Relaxed structures: Im-3m Ta(110) on Im-3m Na(110)

10 cells of Ta(110) on 6 of Na(110), with [1-1-5] along [001]; the film is strained by +0.6% and −3.9% in the plane and +1.8% along its normal. The learned potential PET-MAD placed the film on the substrate, for up to three pairs of terminations. DFT then relaxed up to 6 Å on each side of the interface, with the rest of the substrate held and the rest of the film rigid, and the same atoms of each slab alone.

The interface (Na24Ta50), relaxed in r2SCAN+rVV10:
74
Lattice="-4.8305 -6.8314 0 6.0382 -6.8314 0 0 0 34.56" pbc="T T F"
Na -2.414 -8.541 6.739
Na 1.209 -8.541 6.739
Na -3.622 -5.125 6.739
Na 0.001 -5.125 6.739
Na 3.624 -5.125 6.739
Na -1.206 -1.709 6.739
Na 0.001 -10.253 9.694
Na -1.207 -6.837 9.694
Na 2.416 -6.837 9.694
Na -2.414 -3.421 9.694
Na 1.209 -3.421 9.694
Na 0.001 -0.005 9.694
Na 1.22 -8.558 12.623
Na -2.394 -8.529 12.585
Na -3.617 -5.151 12.593
Na 0.024 -5.12 12.641
Na 3.638 -5.117 12.62
Na -1.205 -1.721 12.634
Na -2.48 -3.561 15.646
Na 1.315 -3.246 15.649
Na 0.02 -10.249 15.673
Na -1.127 -6.894 15.653
Na 2.419 -6.813 15.66
Na 5.955 -6.776 15.655
Ta 1.527 -11.956 18.559
Ta 1.298 -9.218 18.556
Ta -1.487 -8.588 18.558
Ta 3.852 -7.195 18.584
Ta 1.016 -6.521 18.587
Ta -1.764 -5.814 18.599
Ta 3.574 -4.496 18.553
Ta 0.793 -3.817 18.631
Ta -1.959 -3.069 18.635
Ta 0.595 -1.069 18.596
Ta 2.79 -10.952 20.93
Ta 0.02 -10.273 20.916
Ta 2.553 -8.22 20.929
Ta -0.229 -7.545 20.928
Ta -2.999 -6.858 20.933
Ta 5.099 -6.17 20.927
Ta 2.318 -5.494 20.928
Ta -0.47 -4.811 20.941
Ta 2.08 -2.763 20.929
Ta -0.697 -2.072 20.941
Ta 1.53 -11.981 23.297
Ta 1.288 -9.249 23.297
Ta -1.489 -8.566 23.297
Ta 3.824 -7.199 23.297
Ta 1.047 -6.516 23.297
Ta -1.731 -5.833 23.297
Ta 3.583 -4.467 23.297
Ta 0.805 -3.784 23.297
Ta -1.972 -3.1 23.297
Ta 0.564 -1.051 23.297
Ta 2.797 -10.955 25.691
Ta 0.019 -10.272 25.691
Ta 2.555 -8.223 25.691
Ta -0.222 -7.54 25.691
Ta -3 -6.857 25.691
Ta 5.091 -6.173 25.691
Ta 2.314 -5.49 25.691
Ta -0.464 -4.807 25.691
Ta 2.072 -2.758 25.691
Ta -0.705 -2.075 25.691
Ta 1.528 -11.982 27.94
Ta 1.286 -9.25 27.94
Ta -1.492 -8.566 27.94
Ta 3.822 -7.2 27.94
Ta 1.044 -6.517 27.94
Ta -1.733 -5.834 27.94
Ta 3.58 -4.468 27.94
Ta 0.803 -3.784 27.94
Ta -1.975 -3.101 27.94
Ta 0.561 -1.052 27.94

The strained slab of Im-3m Ta(110) alone (Ta50), relaxed in r2SCAN+rVV10:
50
Lattice="-4.8305 -6.8314 0 6.0382 -6.8314 0 0 0 22.4" pbc="T T F"
Ta 1.536 -11.983 6.542
Ta 1.295 -9.25 6.542
Ta -1.482 -8.567 6.542
Ta 3.831 -7.201 6.542
Ta 1.053 -6.518 6.542
Ta -1.724 -5.834 6.542
Ta 3.59 -4.468 6.542
Ta 0.812 -3.785 6.542
Ta -1.965 -3.102 6.542
Ta 0.57 -1.052 6.542
Ta 2.804 -10.958 8.839
Ta 0.027 -10.275 8.839
Ta 2.563 -8.225 8.839
Ta -0.215 -7.542 8.839
Ta -2.992 -6.859 8.839
Ta 5.099 -6.176 8.839
Ta 2.321 -5.493 8.839
Ta -0.456 -4.81 8.839
Ta 2.08 -2.76 8.839
Ta -0.698 -2.077 8.839
Ta 1.536 -11.983 11.201
Ta 1.295 -9.25 11.201
Ta -1.483 -8.567 11.201
Ta 3.831 -7.201 11.201
Ta 1.054 -6.518 11.201
Ta -1.724 -5.835 11.201
Ta 3.59 -4.468 11.201
Ta 0.812 -3.785 11.201
Ta -1.966 -3.102 11.201
Ta 0.57 -1.053 11.201
Ta 2.804 -10.957 13.596
Ta 0.026 -10.274 13.596
Ta 2.562 -8.225 13.596
Ta -0.215 -7.541 13.596
Ta -2.993 -6.858 13.596
Ta 5.098 -6.175 13.596
Ta 2.321 -5.492 13.596
Ta -0.457 -4.809 13.596
Ta 2.079 -2.759 13.596
Ta -0.699 -2.076 13.596
Ta 1.534 -11.984 15.845
Ta 1.293 -9.251 15.845
Ta -1.485 -8.568 15.845
Ta 3.829 -7.202 15.845
Ta 1.051 -6.519 15.845
Ta -1.726 -5.836 15.845
Ta 3.587 -4.469 15.845
Ta 0.81 -3.786 15.845
Ta -1.968 -3.103 15.845
Ta 0.568 -1.054 15.845
